Relaxed surfaces of Ir2KO4 (Pmmn)

Miller indices refer to the conventional cell with roughly a = 6.3 Å, b = 12.8 Å, c = 5.4 Å. A slab's termination, or an adsorbate's site, needn't be the most stable one. Unless it was free, the lattice is the bulk crystal's, which may come from another functional.

A (010) slab with O added as an adsorbate (16 Ir, 8 K and 33 O atoms), relaxed in RPBE with the first 30 atoms held:
57
Lattice="6.4043 0 0 0 11.0861 0 0 0 28.2338" pbc="T T F"
K 1.601 1.793 6.935
K 4.803 7.31 6.927
O 3.206 0.846 8.741
O 6.401 0.846 8.741
O 0.022 6.39 8.74
O 3.181 6.39 8.74
O 4.803 9.179 8.723
O 1.601 3.648 8.759
O 4.803 3.618 8.805
O 1.601 9.175 8.844
Ir 3.203 2.702 9.7
Ir 6.404 2.702 9.7
Ir 1.601 5.477 9.695
Ir 4.803 5.47 9.67
Ir 3.208 8.245 9.699
Ir 6.399 8.245 9.699
Ir 1.601 11.022 9.71
Ir 4.803 11.012 9.658
O 1.601 1.778 10.642
O 4.803 1.759 10.598
O 0 4.56 10.642
O 3.202 4.56 10.642
O 1.601 7.313 10.618
O 4.803 7.315 10.622
O 3.22 10.103 10.644
O 6.387 10.103 10.644
K 4.803 0.205 12.862
K 1.601 3.454 12.874
K 4.803 5.748 12.872
K 1.601 8.997 12.859
O 3.262 4.595 14.926
O 6.381 4.597 14.925
O 1.62 1.723 15.067
O 4.823 1.685 15.087
O 1.62 7.506 15.145
O 4.823 7.343 15.161
O 3.311 10.111 15.414
O 6.334 10.111 15.414
Ir 0.011 2.735 15.908
Ir 3.229 2.735 15.907
Ir 1.62 5.494 15.871
Ir 4.822 5.458 15.997
Ir 3.267 8.216 16.227
Ir 6.378 8.216 16.228
Ir 1.62 11.057 16.194
Ir 4.822 -0.001 16.449
O 1.62 3.677 16.739
O 4.822 3.637 16.886
O 0.067 6.285 16.923
O 3.173 6.285 16.922
O 0.085 1.049 17.025
O 3.155 1.049 17.024
O 1.62 9.165 17.189
O 4.822 8.349 17.426
O 4.822 10.391 18.139
K 1.619 7.268 18.9
K 4.821 1.91 18.954

A (010) slab with O added as an adsorbate (16 Ir, 8 K and 33 O atoms), relaxed in RPBE with the first 30 atoms held:
57
Lattice="6.4043 0 0 0 11.0861 0 0 0 28.2338" pbc="T T F"
K 1.601 1.793 6.935
K 4.803 7.31 6.927
O 3.206 0.846 8.741
O 6.401 0.846 8.741
O 0.022 6.39 8.74
O 3.181 6.39 8.74
O 4.803 9.179 8.723
O 1.601 3.648 8.759
O 4.803 3.618 8.805
O 1.601 9.175 8.844
Ir 3.203 2.702 9.7
Ir 6.404 2.702 9.7
Ir 1.601 5.477 9.695
Ir 4.803 5.47 9.67
Ir 3.208 8.245 9.699
Ir 6.399 8.245 9.699
Ir 1.601 11.022 9.71
Ir 4.803 11.012 9.658
O 1.601 1.778 10.642
O 4.803 1.759 10.598
O 0 4.56 10.642
O 3.202 4.56 10.642
O 1.601 7.313 10.618
O 4.803 7.315 10.622
O 3.22 10.103 10.644
O 6.387 10.103 10.644
K 4.803 0.205 12.862
K 1.601 3.454 12.874
K 4.803 5.748 12.872
K 1.601 8.997 12.859
O 1.601 1.787 15.032
O 1.601 7.272 15.042
O 3.224 10.056 14.985
O 6.382 10.056 14.985
O 4.803 1.714 15.134
O 3.379 4.574 15.272
O 6.227 4.574 15.272
O 4.803 7.071 15.253
Ir 1.601 10.98 15.917
Ir 0.004 2.646 16.041
Ir 3.198 2.646 16.041
Ir 1.601 5.427 16.015
Ir 0.001 8.201 15.968
Ir 3.201 8.201 15.968
Ir 4.803 10.936 16.005
Ir 4.803 5.429 16.511
O 1.601 9.157 16.825
O 0.033 0.774 16.905
O 3.169 0.774 16.905
O 4.803 9.103 16.924
O 1.601 3.575 17
O 0.201 6.48 16.989
O 3.001 6.48 16.989
O 4.803 3.32 17.067
O 4.803 5.472 18.347
K 4.803 1.56 18.887
K 1.601 7.152 19.009

A (010) slab (16 Ir, 8 K and 32 O atoms), relaxed in RPBE with the first 30 atoms held:
56
Lattice="6.4043 0 0 0 11.0861 0 0 0 28.2338" pbc="T T F"
K 1.601 1.793 6.935
K 4.803 7.31 6.927
O 3.206 0.846 8.741
O 6.401 0.846 8.741
O 0.022 6.39 8.74
O 3.181 6.39 8.74
O 4.803 9.179 8.723
O 1.601 3.648 8.759
O 4.803 3.618 8.805
O 1.601 9.175 8.844
Ir 3.203 2.702 9.7
Ir 6.404 2.702 9.7
Ir 1.601 5.477 9.695
Ir 4.803 5.47 9.67
Ir 3.208 8.245 9.699
Ir 6.399 8.245 9.699
Ir 1.601 11.022 9.71
Ir 4.803 11.012 9.658
O 1.601 1.778 10.642
O 4.803 1.759 10.598
O 0 4.56 10.642
O 3.202 4.56 10.642
O 1.601 7.313 10.618
O 4.803 7.315 10.622
O 3.22 10.103 10.644
O 6.387 10.103 10.644
K 4.803 0.205 12.862
K 1.601 3.454 12.874
K 4.803 5.748 12.872
K 1.601 8.997 12.859
O 1.6 1.777 15.114
O 4.802 1.778 15.108
O 3.22 4.565 15.089
O 6.385 4.565 15.088
O 1.6 7.325 15.086
O 4.802 7.309 15.136
O 0 10.109 15.09
O 3.2 10.109 15.09
Ir 3.207 2.708 16.033
Ir 6.397 2.708 16.033
Ir 1.6 5.485 16.022
Ir 0 8.251 16.033
Ir 3.2 8.251 16.033
Ir 1.6 11.026 16.037
Ir 4.802 5.475 16.074
Ir 4.802 11.02 16.061
O 1.6 3.637 16.887
O 4.802 9.166 16.923
O 0.02 0.854 16.992
O 3.179 0.854 16.992
O 4.802 3.641 17.009
O 3.205 6.395 16.992
O 6.399 6.395 16.992
O 1.6 9.198 16.977
K 4.802 1.771 18.807
K 1.6 7.339 18.801

A (010) slab with O2H added as an adsorbate (1 H, 16 Ir, 8 K and 34 O atoms), relaxed in RPBE with the first 30 atoms held:
59
Lattice="6.4043 0 0 0 11.0861 0 0 0 28.2338" pbc="T T F"
K 1.601 1.793 6.935
K 4.803 7.31 6.927
O 3.206 0.846 8.741
O 6.401 0.846 8.741
O 0.022 6.39 8.74
O 3.181 6.39 8.74
O 4.803 9.179 8.723
O 1.601 3.648 8.759
O 4.803 3.618 8.805
O 1.601 9.175 8.844
Ir 3.203 2.702 9.7
Ir 6.404 2.702 9.7
Ir 1.601 5.477 9.695
Ir 4.803 5.47 9.67
Ir 3.208 8.245 9.699
Ir 6.399 8.245 9.699
Ir 1.601 11.022 9.71
Ir 4.803 11.012 9.658
O 1.601 1.778 10.642
O 4.803 1.759 10.598
O 0 4.56 10.642
O 3.202 4.56 10.642
O 1.601 7.313 10.618
O 4.803 7.315 10.622
O 3.22 10.103 10.644
O 6.387 10.103 10.644
K 4.803 0.205 12.862
K 1.601 3.454 12.874
K 4.803 5.748 12.872
K 1.601 8.997 12.859
O 1.531 1.787 15.1
O 4.729 1.782 15.136
O 3.142 4.573 15.063
O 6.313 4.574 15.077
O 4.724 7.341 15.114
O 1.529 7.353 15.102
O 3.131 10.114 15.096
O 6.329 10.118 15.089
Ir 3.128 2.72 16.03
Ir 6.333 2.719 16.026
Ir 1.531 5.498 16.003
Ir 1.529 11.041 16.046
Ir 4.722 5.496 16.061
Ir 3.132 8.263 16.057
Ir 6.323 8.267 16.05
Ir 4.73 11.024 16.07
O 1.526 3.656 16.93
O 6.345 6.407 16.924
O 1.526 9.194 16.894
O 3.123 0.876 16.97
O 6.338 0.876 16.97
O 4.733 3.642 16.951
O 3.11 6.413 16.974
O 4.727 9.183 16.96
H 5.262 4.528 18.894
K 4.775 1.647 19.21
K 1.994 5.134 19.426
O 5.499 4.31 19.819
O 4.182 3.917 20.372
